Relaxed structures from a DFT study of one Ne atom in hydrogenated amorphous silicon carbonitride (SiCN:H) with 39% H (modelled as Si36N22C28H54)

They can include metastable forms, forms that only their symmetry keeps from distorting, and reference structures, such as a clean host or a free molecule. Many lattices were held, and may come from another functional. Learned potentials proposed many of the starting structures, and made any amorphous part.

A cell of the film with one added Ne (28 C, 54 H, 22 N, 1 Ne and 36 Si atoms), relaxed in r2SCAN+rVV10:
141
Lattice="11.5256 -0.1591 -0.205 -0.1579 11.5632 0.3042 -0.2046 0.3051 11.4798" pbc="T T T"
C 0.577 6.875 0.219
H 10.506 8.959 0.227
H -0.038 3.499 0.301
C 5.899 3.795 0.266
C 5.528 7.558 0.35
Si 0.423 8.755 0.303
Si 5.949 1.944 0.372
H 8.16 1.118 0.505
H 4.907 4.157 0.573
H 1.562 6.61 0.62
Si 10.801 5.577 0.749
H 5.324 6.534 0.699
H 6.637 4.269 0.924
C 11.448 3.832 1.077
N 2.227 2.064 1.538
H 10.635 3.327 1.624
N 5.698 10.334 1.575
N 1.246 9.411 1.712
Si 2.946 9.662 1.699
H 2.56 4.597 1.785
Si 5.61 8.612 1.936
N 5.626 1.452 1.977
H 8.999 6.124 1.99
H 7.861 8.38 2.065
Si 1.523 3.592 2.163
N 10.004 6.201 2.158
H 9.99 9.051 2.169
H 3.596 7.345 2.292
H 4.987 2.154 2.352
N 3.349 11.144 2.574
H 1.478 6.311 2.653
C 3.885 8.33 2.705
Si 5.083 11.396 2.747
Si 2.482 0.863 2.81
H 7.573 5.342 2.803
N 7.105 8.333 2.75
H 0.023 0.49 2.856
H 4.65 4.795 3.066
C 10.466 8.907 3.145
H 6.704 2.742 3.275
Si 0.631 9.721 3.32
H 8.289 0.947 3.406
H 9.052 3.491 3.643
Si 10.274 7.104 3.612
C 0.728 11.59 3.665
H 9.901 9.53 3.835
Si 1.49 5.811 4.048
N 3.332 1.737 4.094
C 1.215 3.92 4.105
Si 7.9 5.507 4.247
C 6.256 2.866 4.259
H 0.727 0.177 4.44
Si 5.256 4.421 4.375
Si 3.126 8.2 4.446
Si 7.61 8.539 4.382
Si 7.635 0.132 4.467
N 1.466 8.759 4.508
C 5.655 11.31 4.47
Si 5.016 1.438 4.63
C 9.044 3.958 4.645
C 8.737 7.097 4.651
N 2.869 6.481 4.857
N 8.213 10.134 4.862
Si 10.984 4.391 4.981
N 6.327 5.638 4.981
C -0.022 6.404 4.953
Si 2.553 2.98 5.157
N 6.212 8.386 5.336
H 9.059 10.144 5.425
Si 7.666 2.877 5.535
C 4.024 4.064 5.69
H 9.078 6.997 5.689
Si 5.417 9.877 5.712
N 7.77 1.133 5.944
Si 0.721 7.924 5.884
C 3.752 9.207 5.901
H 9.986 8.829 6.037
H 2.987 9.977 5.978
Si 6.043 6.882 6.154
H 11.288 3.907 6.35
Si 3.364 5.626 6.322
H 2.346 11.404 6.3
C 4.878 1.393 6.413
C 10.941 8.784 6.548
Si 3.18 0.75 6.946
H 0.99 1.932 6.905
C 2.04 2.254 6.891
H -0.204 9.957 6.929
Si 6.45 0.698 7.048
Si 5.052 3.165 6.973
N 4.531 6.714 6.969
C 6.891 3.646 7.067
H 7.029 4.725 7.097
H 7.119 6.804 7.181
N 1.872 7.779 7.244
Si 3.589 8.123 7.394
C 6.068 10.447 7.355
H 10.737 8.339 7.531
N 2.325 5.038 7.596
H 6.963 9.869 7.617
H 7.291 3.245 7.999
H 1.357 7.656 8.113
H 1.877 5.724 8.189
Si 2.549 3.455 8.293
N 4.242 3.097 8.509
N 6.342 1.31 8.686
Si 4.916 10.292 8.797
H 8.978 11.231 8.776
N 4.151 8.718 8.936
C 3.457 11.552 8.88
Si 4.64 1.536 9.166
Ne 8.576 8.568 9.166
C 9.045 0.19 9.43
H 9.586 1.14 9.351
H 0.977 8.91 9.442
H -0.145 10.251 9.611
Si 7.272 0.499 9.892
H 9.64 5.37 9.985
C 1.996 3.438 10.125
C 0.731 9.772 10.067
H 0.9 3.441 10.211
Si 2.2 10.921 10.226
C 6.009 10.571 10.3
H 2.332 4.435 10.466
H 9.376 11.134 10.498
H 0.412 6.901 10.633
N 1.645 0.694 10.741
H 5.869 4.438 10.718
H 2.907 7.265 10.669
Si 3.9 8.37 10.656
H 6.466 9.662 10.693
H 8.69 6.621 10.797
H 0.642 0.67 10.892
C 4.37 1.394 10.972
C 9.236 5.684 10.956
N 7.216 1.519 11.293
Si 2.54 2.031 11.329
H 8.509 4.922 11.26
H 6.295 7.797 11.323
C 3.284 9.973 11.401
Si 4.753 11.085 11.548

A cell of the film with one added Ne (28 C, 54 H, 22 N, 1 Ne and 36 Si atoms), relaxed in r2SCAN+rVV10:
141
Lattice="11.5256 -0.1591 -0.205 -0.1579 11.5632 0.3042 -0.2046 0.3051 11.4798" pbc="T T T"
C 0.6 6.881 0.228
H 10.508 8.945 0.232
H -0.047 3.506 0.29
C 5.914 3.789 0.257
Si 0.427 8.758 0.305
Si 5.958 1.938 0.366
C 5.52 7.554 0.352
H 8.154 1.082 0.512
H 4.924 4.155 0.563
H 1.582 6.621 0.64
Si 10.81 5.593 0.744
H 5.309 6.533 0.705
H 6.654 4.26 0.915
C 11.439 3.839 1.067
N 2.225 2.068 1.535
H 10.624 3.337 1.613
N 5.696 10.333 1.574
N 1.244 9.42 1.715
Si 2.944 9.667 1.7
H 2.552 4.603 1.77
Si 5.607 8.611 1.936
N 5.636 1.451 1.973
H 9.005 6.13 1.984
H 7.858 8.369 2.063
Si 1.517 3.597 2.154
N 10.009 6.209 2.154
H 9.989 9.059 2.172
H 5.002 2.157 2.349
H 3.591 7.348 2.293
N 3.35 11.149 2.572
H 1.482 6.317 2.652
C 3.881 8.334 2.707
N 7.102 8.331 2.749
Si 5.085 11.397 2.745
Si 2.482 0.868 2.808
H 7.577 5.341 2.803
H 0.024 0.496 2.859
H 4.652 4.794 3.064
C 10.465 8.914 3.148
H 6.707 2.741 3.276
Si 0.63 9.727 3.323
H 8.289 0.947 3.405
H 9.053 3.488 3.647
Si 10.275 7.109 3.611
C 0.729 11.596 3.668
H 9.9 9.535 3.84
Si 1.491 5.814 4.045
N 3.333 1.74 4.092
C 1.216 3.923 4.096
Si 7.902 5.507 4.247
C 6.257 2.866 4.26
H 0.73 0.185 4.442
Si 5.257 4.421 4.373
Si 3.124 8.203 4.447
Si 7.608 8.538 4.38
Si 7.634 0.132 4.466
N 1.464 8.763 4.511
C 5.655 11.311 4.47
Si 5.017 1.439 4.63
C 9.046 3.959 4.648
C 8.737 7.099 4.649
C -0.021 6.407 4.95
N 2.868 6.484 4.857
N 8.21 10.133 4.862
Si 10.989 4.392 4.975
N 6.329 5.638 4.98
Si 2.553 2.982 5.153
N 6.211 8.385 5.334
H 9.047 10.141 5.439
Si 7.666 2.877 5.537
C 4.024 4.065 5.687
H 9.079 7 5.688
Si 5.417 9.877 5.711
N 7.771 1.132 5.944
Si 0.72 7.923 5.886
C 3.751 9.208 5.903
H 9.993 8.84 6.02
H 2.987 9.979 5.981
Si 6.044 6.882 6.153
H 11.311 3.907 6.335
Si 3.364 5.627 6.321
H 2.345 11.405 6.297
C 4.879 1.392 6.413
C 10.936 8.778 6.551
Si 3.179 0.751 6.944
H 0.989 1.935 6.904
C 2.04 2.256 6.888
Si 6.452 0.696 7.049
Si 5.051 3.165 6.971
N 4.532 6.714 6.968
H -0.205 9.945 6.954
C 6.888 3.646 7.068
H 7.028 4.725 7.101
H 7.12 6.806 7.18
N 1.871 7.778 7.244
Si 3.588 8.123 7.394
C 6.068 10.445 7.355
H 10.708 8.319 7.522
N 2.327 5.038 7.596
H 6.961 9.863 7.622
H 7.28 3.242 8.001
H 1.357 7.659 8.114
H 1.881 5.724 8.19
Si 2.55 3.455 8.293
N 4.244 3.095 8.508
Ne 9.933 3.281 8.474
N 6.348 1.305 8.688
Si 4.911 10.29 8.795
N 4.147 8.717 8.935
H 8.944 11.04 8.854
C 3.456 11.553 8.878
Si 4.643 1.534 9.164
H 9.615 1.009 9.281
H 0.962 8.917 9.439
H -0.152 10.264 9.621
C 8.875 11.661 9.755
Si 7.27 0.48 9.892
H 9.65 5.369 9.986
C 2 3.441 10.125
C 0.725 9.779 10.068
H 0.904 3.447 10.214
Si 2.198 10.923 10.225
C 5.998 10.562 10.299
H 2.339 4.437 10.463
H 0.446 6.902 10.644
H 9.341 11.1 10.576
N 1.646 0.698 10.74
H 5.886 4.43 10.709
H 8.824 6.751 10.714
H 2.904 7.263 10.663
Si 3.895 8.369 10.656
H 6.456 9.651 10.687
H 0.644 0.673 10.896
C 9.258 5.766 10.929
C 4.372 1.392 10.971
H 8.444 5.103 11.244
N 7.224 1.506 11.289
Si 2.543 2.033 11.327
H 6.287 7.784 11.327
C 3.278 9.972 11.402
Si 4.748 11.082 11.548

A cell of the film with one added Ne (28 C, 54 H, 22 N, 1 Ne and 36 Si atoms), relaxed in r2SCAN+rVV10:
141
Lattice="11.5256 -0.1591 -0.205 -0.1579 11.5632 0.3042 -0.2046 0.3051 11.4798" pbc="T T T"
C 0.587 6.876 0.226
H 10.506 8.951 0.231
H -0.043 3.502 0.3
C 5.9 3.792 0.263
Si 0.424 8.755 0.305
Si 5.952 1.94 0.369
C 5.521 7.555 0.351
H 8.154 1.099 0.51
H 4.908 4.152 0.567
H 1.571 6.614 0.631
H 5.312 6.533 0.704
Si 10.806 5.583 0.753
H 6.636 4.265 0.924
C 11.444 3.834 1.076
N 2.227 2.065 1.536
H 10.632 3.329 1.625
N 5.696 10.333 1.575
N 1.244 9.415 1.714
Si 2.944 9.664 1.699
H 2.557 4.6 1.775
Si 5.607 8.611 1.935
N 5.631 1.451 1.975
H 9.003 6.128 1.991
H 7.857 8.366 2.061
Si 1.522 3.594 2.159
N 10.008 6.205 2.161
H 9.988 9.053 2.175
H 3.592 7.346 2.293
H 4.997 2.156 2.352
N 3.349 11.146 2.573
H 1.479 6.314 2.654
C 3.881 8.332 2.706
N 7.101 8.33 2.747
Si 5.083 11.396 2.746
Si 2.482 0.865 2.809
H 7.576 5.342 2.805
H 0.024 0.492 2.858
H 4.651 4.795 3.066
C 10.466 8.91 3.15
H 6.706 2.742 3.276
Si 0.631 9.723 3.323
H 8.287 0.947 3.405
H 9.051 3.49 3.646
Si 10.275 7.106 3.616
C 0.729 11.592 3.667
H 9.902 9.532 3.841
Si 1.491 5.812 4.048
N 3.333 1.738 4.093
C 1.218 3.921 4.099
Si 7.902 5.507 4.249
C 6.256 2.866 4.26
H 0.729 0.181 4.441
Si 5.257 4.421 4.375
Si 3.125 8.201 4.448
Si 7.607 8.538 4.377
Si 7.633 0.133 4.466
N 1.464 8.759 4.512
C 5.654 11.311 4.47
Si 5.017 1.438 4.63
C 9.045 3.959 4.648
C 8.735 7.101 4.649
N 2.869 6.482 4.858
N 8.21 10.134 4.859
Si 10.99 4.385 4.976
N 6.328 5.638 4.982
C -0.021 6.402 4.955
Si 2.554 2.981 5.155
N 6.209 8.385 5.332
H 9.047 10.14 5.435
Si 7.666 2.877 5.536
C 4.024 4.064 5.69
H 9.073 7.01 5.687
Si 5.416 9.877 5.711
N 7.771 1.132 5.944
Si 0.72 7.921 5.888
C 3.751 9.208 5.903
H 9.992 8.839 6.024
H 2.986 9.978 5.981
Si 6.042 6.883 6.154
H 11.304 3.886 6.334
Si 3.364 5.626 6.322
H 2.346 11.404 6.298
C 4.879 1.391 6.413
C 10.937 8.78 6.551
Si 3.18 0.75 6.944
H 0.99 1.932 6.903
C 2.041 2.254 6.889
H -0.202 9.948 6.947
Si 6.451 0.696 7.049
Si 5.052 3.164 6.973
N 4.531 6.713 6.969
C 6.891 3.646 7.068
H 7.025 4.726 7.098
H 7.116 6.811 7.181
N 1.871 7.777 7.246
Si 3.588 8.123 7.395
C 6.069 10.445 7.355
H 10.714 8.327 7.526
N 2.324 5.037 7.596
Ne 9.642 5.647 7.617
H 6.963 9.864 7.621
H 7.29 3.246 8.001
H 1.358 7.657 8.116
H 1.88 5.723 8.19
Si 2.549 3.454 8.293
N 4.243 3.096 8.509
N 6.343 1.307 8.687
Si 4.914 10.291 8.797
H 8.962 11.099 8.837
N 4.149 8.717 8.936
C 3.456 11.552 8.879
H 9.577 1.096 9.242
Si 4.64 1.534 9.165
C 9.04 0.159 9.431
H 0.966 8.913 9.441
H -0.15 10.258 9.619
Si 7.271 0.491 9.891
H 9.635 5.256 10.037
C 1.997 3.438 10.125
C 0.727 9.775 10.069
H 0.901 3.443 10.212
Si 2.198 10.92 10.225
C 6.005 10.566 10.3
H 2.335 4.435 10.464
H 0.426 6.898 10.641
H 9.386 11.19 10.552
N 1.645 0.695 10.741
H 5.873 4.435 10.715
H 8.823 6.691 10.677
H 2.903 7.264 10.664
Si 3.896 8.368 10.656
H 6.463 9.656 10.689
H 0.643 0.671 10.893
C 4.371 1.392 10.972
C 9.248 5.717 10.952
N 7.219 1.513 11.291
Si 2.541 2.031 11.328
H 8.429 5.081 11.307
H 6.288 7.786 11.326
C 3.281 9.972 11.401
Si 4.751 11.082 11.548

A cell of the film with one added Ne (28 C, 54 H, 22 N, 1 Ne and 36 Si atoms), relaxed in r2SCAN+rVV10:
141
Lattice="11.5256 -0.1591 -0.205 -0.1579 11.5632 0.3042 -0.2046 0.3051 11.4798" pbc="T T T"
C 0.573 6.871 0.219
H 10.508 8.958 0.229
H -0.04 3.505 0.295
C 5.891 3.791 0.266
Si 0.423 8.752 0.304
Si 5.951 1.94 0.368
C 5.527 7.553 0.351
H 8.156 1.106 0.508
H 4.892 4.144 0.559
H 1.558 6.602 0.616
H 5.318 6.531 0.703
Si 10.796 5.579 0.755
H 6.614 4.267 0.94
C 11.443 3.832 1.074
N 2.227 2.064 1.534
H 10.632 3.32 1.618
N 5.7 10.331 1.574
N 1.247 9.408 1.712
Si 2.947 9.66 1.698
H 2.555 4.6 1.772
Si 5.613 8.609 1.935
N 5.631 1.449 1.974
H 9.005 6.135 2
H 7.863 8.371 2.065
Si 1.521 3.593 2.157
N 10.01 6.203 2.17
H 9.991 9.048 2.175
H 3.599 7.343 2.293
H 4.995 2.153 2.351
N 3.35 11.143 2.571
H 1.479 6.315 2.654
C 3.887 8.329 2.706
Si 5.085 11.394 2.746
Si 2.484 0.863 2.807
H 7.578 5.346 2.804
N 7.107 8.329 2.75
H 0.026 0.488 2.853
H 4.653 4.796 3.065
C 10.469 8.908 3.151
H 6.707 2.74 3.273
Si 0.635 9.72 3.321
H 8.289 0.946 3.403
H 9.052 3.49 3.641
Si 10.279 7.106 3.622
C 0.731 11.589 3.663
H 9.906 9.534 3.84
Si 1.493 5.812 4.048
N 3.334 1.736 4.091
C 1.219 3.921 4.098
Si 7.904 5.507 4.249
C 6.258 2.864 4.258
H 0.729 0.178 4.438
Si 5.259 4.42 4.374
Si 3.13 8.199 4.447
Si 7.611 8.537 4.382
Si 7.635 0.132 4.464
N 1.47 8.757 4.508
C 5.656 11.309 4.469
Si 5.018 1.437 4.629
C 9.047 3.957 4.644
C 8.74 7.098 4.657
N 2.872 6.48 4.858
N 8.213 10.133 4.86
Si 10.99 4.385 4.975
N 6.331 5.636 4.982
C -0.017 6.403 4.96
Si 2.556 2.979 5.153
N 6.214 8.383 5.335
H 9.049 10.142 5.438
Si 7.668 2.876 5.533
C 4.027 4.062 5.688
H 9.076 7 5.697
Si 5.42 9.875 5.712
N 7.773 1.131 5.942
Si 0.726 7.925 5.887
C 3.755 9.206 5.902
H 10.003 8.848 6.008
H 2.99 9.976 5.979
Si 6.046 6.88 6.155
H 11.3 3.878 6.332
Si 3.368 5.624 6.322
H 2.348 11.403 6.296
C 4.881 1.39 6.411
C 10.95 8.807 6.533
Si 3.182 0.748 6.943
H 0.992 1.931 6.902
C 2.042 2.253 6.888
H -0.187 9.981 6.889
Si 6.453 0.695 7.047
Si 5.054 3.162 6.972
N 4.534 6.712 6.97
C 6.893 3.644 7.066
H 7.031 4.723 7.098
H 7.122 6.804 7.182
N 1.875 7.779 7.246
Si 3.592 8.122 7.395
C 6.072 10.444 7.355
H 10.731 8.393 7.525
N 2.329 5.037 7.596
H 6.966 9.864 7.62
H 7.292 3.241 7.998
Ne 10.785 5.869 8.09
H 1.361 7.661 8.116
H 1.899 5.726 8.198
Si 2.551 3.453 8.291
N 4.244 3.094 8.508
N 6.345 1.306 8.685
Si 4.917 10.29 8.796
H 8.965 11.103 8.837
N 4.154 8.716 8.936
C 3.458 11.55 8.878
H 9.581 1.098 9.248
Si 4.642 1.533 9.164
C 9.042 0.161 9.433
H 0.976 8.906 9.443
H -0.144 10.248 9.613
Si 7.273 0.493 9.891
C 1.996 3.436 10.122
H 9.532 5.185 10.082
C 0.732 9.769 10.068
H 0.9 3.437 10.207
Si 2.201 10.917 10.225
C 6.008 10.567 10.299
H 2.33 4.432 10.463
H 0.403 6.899 10.632
H 9.387 11.189 10.553
N 1.646 0.691 10.739
H 5.874 4.441 10.723
H 8.809 6.685 10.682
H 2.906 7.263 10.666
Si 3.901 8.367 10.656
H 6.467 9.657 10.688
H 0.643 0.668 10.89
C 4.371 1.389 10.971
C 9.206 5.708 10.987
N 7.219 1.516 11.29
Si 2.541 2.028 11.326
H 6.294 7.786 11.325
H 8.376 5.127 11.406
C 3.284 9.97 11.401
Si 4.754 11.081 11.547

A cell of the film with one added Ne (28 C, 54 H, 22 N, 1 Ne and 36 Si atoms), relaxed in r2SCAN+rVV10:
141
Lattice="11.5256 -0.1591 -0.205 -0.1579 11.5632 0.3042 -0.2046 0.3051 11.4798" pbc="T T T"
C 0.576 6.884 0.241
H 10.503 8.968 0.246
H -0.04 3.503 0.317
C 5.897 3.799 0.283
Si 0.419 8.763 0.321
Si 5.947 1.947 0.39
C 5.521 7.56 0.368
H 8.153 1.112 0.529
H 4.906 4.161 0.591
H 1.561 6.621 0.644
H 5.315 6.537 0.719
Si 10.8 5.584 0.765
H 6.636 4.274 0.94
C 11.445 3.837 1.092
N 2.223 2.069 1.556
H 10.631 3.333 1.639
N 5.695 10.338 1.595
N 1.242 9.419 1.73
Si 2.942 9.668 1.717
H 2.557 4.603 1.803
N 5.624 1.456 1.996
H 8.998 6.081 2.03
Si 5.606 8.615 1.954
H 7.854 8.329 2.084
Si 1.519 3.598 2.18
N 10.002 6.204 2.175
H 9.984 9.056 2.188
H 3.591 7.35 2.311
H 4.985 2.159 2.37
N 3.345 11.15 2.592
H 1.474 6.316 2.673
C 3.88 8.336 2.724
Si 2.478 0.868 2.829
H 7.571 5.347 2.823
N 7.097 8.327 2.769
Si 5.08 11.4 2.766
H 0.02 0.497 2.875
H 4.646 4.8 3.085
C 10.463 8.911 3.163
H 6.7 2.747 3.293
Si 0.628 9.727 3.338
H 8.285 0.953 3.425
Si 10.271 7.107 3.629
H 9.048 3.495 3.663
C 0.724 11.596 3.684
H 9.898 9.531 3.855
N 3.328 1.742 4.112
C 1.212 3.925 4.123
Si 1.487 5.816 4.067
C 6.252 2.871 4.278
Si 7.896 5.511 4.269
Si 5.252 4.426 4.394
Si 7.605 8.541 4.398
Si 7.631 0.136 4.485
H 0.723 0.183 4.459
Si 3.123 8.206 4.465
N 1.462 8.765 4.527
C 5.652 11.315 4.489
Si 5.013 1.443 4.649
C 9.041 3.963 4.665
C 8.734 7.102 4.668
N 2.865 6.487 4.876
N 8.209 10.137 4.878
Si 10.982 4.395 5
N 6.323 5.643 5
C -0.025 6.41 4.972
Si 2.55 2.985 5.176
N 6.21 8.391 5.356
H 9.052 10.145 5.446
Si 7.662 2.881 5.554
C 4.02 4.069 5.709
H 9.078 7.003 5.705
Si 5.414 9.882 5.731
Si 0.718 7.928 5.903
C 3.748 9.212 5.92
N 7.767 1.137 5.962
H 2.984 9.982 5.998
H 9.986 8.838 6.054
Si 6.04 6.887 6.174
Si 3.36 5.631 6.342
H 2.343 11.409 6.319
C 4.875 1.398 6.432
H 11.285 3.911 6.369
C 10.938 8.785 6.57
H 0.987 1.937 6.924
C 2.037 2.259 6.91
Si 3.177 0.755 6.964
Si 5.049 3.17 6.992
N 4.528 6.719 6.989
H -0.205 9.955 6.963
Si 6.447 0.703 7.068
C 6.888 3.651 7.086
H 7.026 4.73 7.116
H 7.116 6.808 7.199
N 1.869 7.783 7.263
Si 3.586 8.128 7.413
C 6.065 10.452 7.374
H 10.73 8.329 7.546
N 2.321 5.043 7.615
H 6.961 9.874 7.638
H 7.287 3.25 8.018
H 1.355 7.663 8.132
H 1.875 5.729 8.209
Si 2.546 3.46 8.312
N 4.239 3.102 8.528
N 6.339 1.315 8.706
Si 4.913 10.297 8.816
H 8.977 11.227 8.798
C 3.455 11.557 8.899
N 4.148 8.723 8.954
Ne 8.656 8.612 9.127
Si 4.637 1.541 9.185
H 9.577 1.154 9.346
C 9.043 0.201 9.445
H 0.974 8.915 9.461
H -0.148 10.257 9.629
Si 7.27 0.503 9.91
H 9.642 5.355 10.006
C 1.993 3.443 10.144
C 0.728 9.778 10.085
H 0.897 3.447 10.23
Si 2.197 10.926 10.244
C 6.007 10.575 10.319
H 2.33 4.44 10.484
H 9.384 11.163 10.52
H 5.866 4.441 10.735
H 0.414 6.909 10.655
H 2.901 7.271 10.684
Si 3.895 8.374 10.674
H 6.463 9.666 10.712
N 1.643 0.7 10.759
H 8.718 6.647 10.786
H 0.64 0.676 10.91
C 4.367 1.399 10.992
C 9.239 5.699 10.967
N 7.214 1.521 11.313
Si 2.537 2.036 11.348
H 8.49 4.962 11.28
H 6.288 7.797 11.342
C 3.281 9.978 11.42
Si 4.75 11.089 11.567

A cell of the film with one added Ne (28 C, 54 H, 22 N, 1 Ne and 36 Si atoms), relaxed in r2SCAN+rVV10:
141
Lattice="11.5256 -0.1591 -0.205 -0.1579 11.5632 0.3042 -0.2046 0.3051 11.4798" pbc="T T T"
H 11.46 3.321 0.093
C 0.583 6.864 0.228
H 10.493 8.937 0.222
C 5.896 3.765 0.253
C 5.506 7.531 0.347
Si 0.412 8.742 0.301
Si 5.94 1.914 0.361
H 8.131 1.059 0.51
H 4.907 4.131 0.563
H 1.564 6.606 0.644
Ne 10.518 0.662 0.651
Si 10.796 5.571 0.741
H 5.297 6.509 0.699
H 6.638 4.236 0.909
C 11.425 3.819 1.071
N 2.196 2.034 1.534
H 10.608 3.324 1.621
N 5.681 10.309 1.57
N 1.227 9.405 1.712
Si 2.929 9.645 1.696
H 2.542 4.567 1.778
Si 5.591 8.587 1.931
N 5.622 1.427 1.969
H 8.986 6.099 1.983
N 9.99 6.187 2.148
H 7.842 8.342 2.059
Si 1.499 3.568 2.158
H 9.987 9.026 2.153
H 4.991 2.135 2.348
H 3.574 7.324 2.286
H 1.466 6.285 2.65
N 3.335 11.126 2.57
C 3.865 8.309 2.701
N 7.086 8.305 2.745
Si 5.07 11.374 2.741
Si 2.467 0.841 2.811
H 7.56 5.319 2.799
H -0.001 0.494 3.008
H 4.635 4.772 3.062
C 10.449 8.891 3.137
H 6.693 2.721 3.271
Si 0.615 9.704 3.323
H 8.275 0.923 3.401
H 9.036 3.467 3.64
Si 10.258 7.085 3.605
C 0.735 11.562 3.716
H 9.87 9.515 3.814
Si 1.474 5.786 4.045
N 3.322 1.721 4.087
C 1.198 3.896 4.101
Si 7.886 5.484 4.243
C 6.242 2.844 4.255
Si 5.241 4.398 4.371
Si 3.109 8.175 4.442
Si 7.592 8.515 4.375
Si 7.619 0.109 4.462
N 1.448 8.73 4.504
C 5.64 11.288 4.465
Si 5.003 1.417 4.626
C 9.029 3.935 4.642
C 8.722 7.076 4.645
H 0.67 11.66 4.811
C -0.039 6.381 4.946
N 2.853 6.456 4.854
N 8.196 10.111 4.855
Si 10.968 4.367 4.977
N 6.313 5.615 4.977
Si 2.539 2.958 5.153
N 6.195 8.363 5.329
H 9.044 10.121 5.415
Si 7.651 2.854 5.531
C 4.01 4.041 5.687
H 9.063 6.978 5.683
Si 5.4 9.854 5.707
N 7.756 1.11 5.939
Si 0.704 7.897 5.881
C 3.735 9.184 5.897
H 9.979 8.82 6.014
H 2.97 9.953 5.974
Si 6.028 6.86 6.149
H 11.272 3.885 6.346
Si 3.349 5.602 6.319
H 2.337 11.38 6.295
C 4.865 1.37 6.408
C 10.922 8.755 6.545
Si 3.167 0.728 6.941
H 0.976 1.907 6.899
C 2.026 2.23 6.886
H -0.216 9.921 6.949
Si 6.436 0.673 7.044
Si 5.038 3.142 6.97
N 4.516 6.691 6.965
C 6.877 3.623 7.064
H 7.015 4.702 7.095
H 7.104 6.784 7.176
N 1.855 7.753 7.24
Si 3.572 8.099 7.39
C 6.053 10.422 7.35
H 10.692 8.296 7.515
N 2.31 5.014 7.593
H 6.947 9.841 7.614
H 7.276 3.221 7.995
H 1.341 7.637 8.11
H 1.862 5.7 8.185
Si 2.534 3.431 8.29
N 4.228 3.072 8.506
N 6.327 1.284 8.682
H 8.904 11.167 8.727
Si 4.899 10.266 8.791
N 4.132 8.694 8.931
C 3.444 11.528 8.873
Si 4.625 1.511 9.162
H 9.599 1.034 9.322
H 0.956 8.886 9.44
H -0.161 10.232 9.606
C 8.855 11.673 9.698
Si 7.256 0.463 9.883
H 9.648 5.294 9.991
C 1.981 3.416 10.123
C 0.715 9.753 10.061
H 0.885 3.422 10.21
Si 2.187 10.897 10.217
C 5.988 10.541 10.294
H 9.329 11.015 10.437
H 2.319 4.412 10.463
H 0.432 6.885 10.644
N 1.631 0.672 10.727
H 5.863 4.407 10.704
H 8.824 6.704 10.672
H 2.889 7.24 10.66
Si 3.881 8.345 10.651
H 6.446 9.631 10.683
H 0.627 0.649 10.866
C 9.252 5.723 10.92
C 4.354 1.368 10.969
H 8.432 5.074 11.248
N 7.206 1.483 11.283
Si 2.522 2.006 11.325
H 6.274 7.763 11.322
C 3.265 9.948 11.397
Si 4.735 11.058 11.543
